Relaxed crystal structures

LiMg5Co2O8 (Immm), relaxed in r2SCAN+U:
{"group": "Immm", "cell": {"a": 5.93, "b": 5.945, "c": 8.32}, "sites": [["Li", "2a", 0, 0, 0], ["Co", "2b", 0, 0.5, 0.5], ["Co", "2c", 0.5, 0.5, 0], ["Mg", "2d", 0.5, 0, 0.5], ["Mg", "8k", 0.25, 0.25, 0.25], ["O", "4i", 0, 0, 0.2667], ["O", "4j", 0.5, 0, 0.2527], ["O", "8n", 0.2531, 0.2575, 0]]}

Li3MgCo4O8 (P-1), relaxed in r2SCAN+U:
{"group": "P-1", "cell": {"a": 5.76, "b": 5.763, "c": 5.804, "alpha": 119.37, "beta": 119.68, "gamma": 90.23}, "sites": [["Li", "1a", 0, 0, 0], ["Li", "1c", 0, 0.5, 0], ["Li", "1f", 0.5, 0, 0.5], ["Mg", "1e", 0.5, 0.5, 0], ["Co", "1b", 0, 0, 0.5], ["Co", "1d", 0.5, 0, 0], ["Co", "1g", 0, 0.5, 0.5], ["Co", "1h", 0.5, 0.5, 0.5], ["O", "2i", 0.2267, 0.7281, 0.4792], ["O", "2i", 0.2439, 0.2668, 0.5074], ["O", "2i", 0.2524, 0.7486, 0.9661], ["O", "2i", 0.2641, 0.2344, 0.9964]]}

Li2Co5O8 (C2/m), relaxed in r2SCAN+U:
{"group": "C2/m", "cell": {"a": 9.768, "b": 5.625, "c": 5.095, "beta": 110.18}, "sites": [["Co", "2a", 0, 0, 0], ["Li", "4e", 0.25, 0.25, 0], ["Co", "4h", 0, 0.2526, 0.5], ["Co", "4i", 0.2533, 0, 0.5128], ["O", "8j", 0.1292, 0.2386, 0.289], ["O", "4i", 0.3756, 0, 0.2953], ["O", "4i", 0.8801, 0, 0.2768]]}

Li3MgCo4O8 (R-3m), relaxed in r2SCAN+U:
{"group": "R-3m", "cell": {"a": 5.752, "c": 14.126}, "sites": [["Mg", "3a", 0, 0, 0], ["Li", "9e", 0.5, 0, 0], ["Co", "3b", 0, 0, 0.5], ["Co", "9d", 0.5, 0, 0.5], ["O", "6c", 0, 0, 0.2391], ["O", "18h", 0.1571, 0.8429, 0.0907]]}
